Relaxed structures from a DFT study of AlCl3 adsorbed on chlorinated monoclinic HfO2(-111), with 2.3 terminal Cl and 6.9 bridging Cl per nm²

They can include metastable forms and reference structures, such as a clean host or a free molecule. Learned potentials proposed many of the starting structures, and made any amorphous part.

A slab (AlCl27Hf36O60), relaxed in r2SCAN+rVV10 with the first 42 atoms held:
124
Lattice="11.8704 0 0 -4.9449 11.0328 0 0 0 32" pbc="T T F"
Cl 4.511 2.11 5
Cl -1.092 5.788 5.001
Cl 5.171 9.465 5
Cl -0.351 2.509 5.469
Cl 5.913 6.187 5.468
Cl 0.31 9.863 5.469
Cl 7.944 3.608 5.684
Cl 2.34 7.286 5.684
Cl -3.265 10.963 5.684
Cl 7.888 0.628 5.99
Cl 2.283 4.305 5.99
Cl -3.322 7.982 5.99
O 10.39 0.469 7.192
Hf 9.594 2.335 7.177
O 4.785 4.146 7.191
Hf 3.989 6.012 7.177
O -0.821 7.824 7.192
Hf -1.616 9.69 7.177
Hf 3.752 2.41 7.281
Hf -1.853 6.087 7.281
Hf 4.412 9.765 7.281
O 4.139 0.48 7.472
O -1.466 4.158 7.473
O 4.799 7.835 7.473
Hf 6.124 0.074 7.667
Hf 0.519 3.752 7.667
Hf 6.784 7.429 7.666
O 1.78 2.051 7.759
O 8.045 5.729 7.76
O 2.44 9.406 7.759
Hf 0.452 0.42 7.875
Hf 6.717 4.098 7.874
Hf 1.112 7.775 7.874
O 5.896 2.092 8.122
O 0.29 5.77 8.122
O 6.556 9.447 8.122
O -0.585 2.196 8.509
O 5.681 5.873 8.509
O 0.076 9.551 8.509
O 8.383 2.891 8.671
O 2.777 6.569 8.671
O -2.828 10.246 8.671
O 3.764 2.92 9.39
O -1.849 6.603 9.386
O 4.418 10.274 9.387
O 6.625 0.189 9.746
O 1.02 3.868 9.744
O 7.28 7.545 9.748
O 0.229 0.29 9.985
O 6.492 3.965 9.986
O 0.891 7.647 9.986
Hf 5.452 2.023 10.27
Hf -0.174 5.716 10.284
Hf 6.099 9.387 10.283
O 4.196 0.413 10.45
O -1.412 4.088 10.447
O 4.85 7.761 10.453
Hf -0.276 2.313 10.623
Hf 5.991 5.992 10.626
Hf 0.386 9.672 10.632
Hf 8.528 3.481 10.668
Hf 2.922 7.155 10.67
Hf -2.682 10.834 10.668
O 9.672 1.693 10.825
O 4.064 5.36 10.841
O -1.536 9.05 10.827
Hf 8.433 0.06 10.983
Hf 2.805 3.739 10.966
Hf -2.783 7.422 10.982
O 1.757 1.822 11.29
O 8.018 5.503 11.294
O 2.414 9.171 11.306
O 7.24 1.908 11.511
O 1.627 5.585 11.514
O -3.968 9.268 11.51
O 4.498 2.832 11.885
O -1.11 6.528 11.88
O 5.157 10.2 11.877
O -0.111 2.91 12.638
O 6.126 6.565 12.649
O 8.854 3.592 12.743
O 0.532 10.27 12.651
O 3.247 7.24 12.755
O -2.358 10.956 12.752
O 7.977 0.004 13.147
O 2.384 3.678 13.13
O -3.241 7.359 13.145
Hf 1.543 1.673 13.415
Hf 7.82 5.36 13.416
Hf 2.207 9.034 13.423
O 0.205 0.059 13.491
O 6.478 3.742 13.463
O 0.869 7.417 13.507
Hf 7.75 2.024 13.569
Hf 2.122 5.702 13.566
Hf -3.478 9.382 13.576
O 9.734 1.624 13.782
O -1.489 8.983 13.794
Hf 4.519 3.347 13.9
O 4.098 5.274 13.896
Hf -1.102 7.055 13.998
Hf 5.161 10.724 13.992
Hf -1.347 3.447 14.134
O -2.13 5.312 14.105
O 4.131 8.979 14.09
O 3.451 1.641 14.163
Hf 4.913 7.114 14.154
Hf -0.697 10.801 14.163
Cl 5.976 1.53 15.244
Cl 0.391 5.142 15.267
Cl 6.633 8.812 15.262
Cl 0.311 2.164 15.604
Cl 6.581 5.829 15.607
Cl 0.989 9.565 15.606
Cl 8.596 3.263 15.781
Cl 2.963 6.977 15.808
Cl -2.68 10.586 15.767
Cl 3.664 3.703 16.339
Cl -1.806 7.355 16.28
Cl 4.416 11.031 16.263
Cl 4.373 0.734 18.116
Al 4.406 2.838 18.372
Cl 6.36 3.616 18.492
Cl 2.954 3.62 19.658

A slab (AlCl27Hf36O60), relaxed in r2SCAN+rVV10 with the first 42 atoms held:
124
Lattice="11.8704 0 0 -4.9449 11.0328 0 0 0 32" pbc="T T F"
Cl 4.511 2.11 5
Cl -1.092 5.788 5.001
Cl 5.171 9.465 5
Cl -0.351 2.509 5.469
Cl 5.913 6.187 5.468
Cl 0.31 9.863 5.469
Cl 7.944 3.608 5.684
Cl 2.34 7.286 5.684
Cl -3.265 10.963 5.684
Cl 7.888 0.628 5.99
Cl 2.283 4.305 5.99
Cl -3.322 7.982 5.99
O 10.39 0.469 7.192
Hf 9.594 2.335 7.177
O 4.785 4.146 7.191
Hf 3.989 6.012 7.177
O -0.821 7.824 7.192
Hf -1.616 9.69 7.177
Hf 3.752 2.41 7.281
Hf -1.853 6.087 7.281
Hf 4.412 9.765 7.281
O 4.139 0.48 7.472
O -1.466 4.158 7.473
O 4.799 7.835 7.473
Hf 6.124 0.074 7.667
Hf 0.519 3.752 7.667
Hf 6.784 7.429 7.666
O 1.78 2.051 7.759
O 8.045 5.729 7.76
O 2.44 9.406 7.759
Hf 0.452 0.42 7.875
Hf 6.717 4.098 7.874
Hf 1.112 7.775 7.874
O 5.896 2.092 8.122
O 0.29 5.77 8.122
O 6.556 9.447 8.122
O -0.585 2.196 8.509
O 5.681 5.873 8.509
O 0.076 9.551 8.509
O 8.383 2.891 8.671
O 2.777 6.569 8.671
O -2.828 10.246 8.671
O 3.764 2.92 9.39
O -1.848 6.603 9.386
O 4.418 10.274 9.387
O 6.625 0.189 9.746
O 1.02 3.868 9.744
O 7.28 7.545 9.748
O 0.229 0.29 9.985
O 6.492 3.965 9.986
O 0.891 7.647 9.986
Hf 5.452 2.023 10.27
Hf -0.174 5.716 10.283
Hf 6.099 9.387 10.283
O 4.196 0.413 10.45
O -1.412 4.088 10.447
O 4.85 7.761 10.453
Hf -0.276 2.313 10.623
Hf 5.991 5.992 10.626
Hf 0.386 9.672 10.632
Hf 8.528 3.481 10.668
Hf 2.922 7.155 10.67
Hf -2.682 10.834 10.668
O 9.672 1.692 10.825
O 4.064 5.36 10.841
O -1.536 9.05 10.827
Hf 8.433 0.06 10.983
Hf 2.805 3.739 10.966
Hf -2.783 7.422 10.982
O 1.757 1.821 11.291
O 8.018 5.503 11.294
O 2.414 9.171 11.306
O 7.24 1.908 11.511
O 1.627 5.585 11.513
O -3.968 9.268 11.51
O 4.498 2.832 11.885
O -1.11 6.527 11.88
O 5.157 10.2 11.877
O -0.111 2.91 12.638
O 6.125 6.565 12.649
O 8.854 3.592 12.743
O 0.532 10.27 12.651
O 3.247 7.24 12.755
O -2.358 10.955 12.751
O 7.977 0.004 13.147
O 2.384 3.678 13.13
O -3.241 7.359 13.145
Hf 1.542 1.672 13.415
Hf 7.819 5.36 13.416
Hf 2.207 9.033 13.423
O 0.205 0.059 13.491
O 6.478 3.742 13.463
O 0.869 7.417 13.506
Hf 7.75 2.024 13.569
Hf 2.122 5.702 13.566
Hf -3.478 9.382 13.575
O 9.734 1.624 13.782
O -1.489 8.983 13.794
Hf 4.519 3.346 13.9
O 4.098 5.274 13.897
Hf -1.103 7.055 13.998
Hf 5.161 10.724 13.992
Hf -1.347 3.447 14.134
O -2.13 5.312 14.106
O 4.131 8.979 14.091
O 3.451 1.641 14.162
Hf 4.912 7.114 14.154
Hf -0.697 10.801 14.162
Cl 5.975 1.53 15.243
Cl 0.391 5.142 15.267
Cl 6.633 8.812 15.261
Cl 0.31 2.164 15.604
Cl 6.581 5.829 15.607
Cl 0.989 9.565 15.606
Cl 8.595 3.263 15.781
Cl 2.962 6.977 15.808
Cl -2.68 10.587 15.767
Cl 3.663 3.7 16.339
Cl -1.804 7.355 16.281
Cl 4.417 11.031 16.263
Cl 4.374 0.731 18.114
Al 4.403 2.836 18.373
Cl 6.355 3.617 18.495
Cl 2.947 3.611 19.658
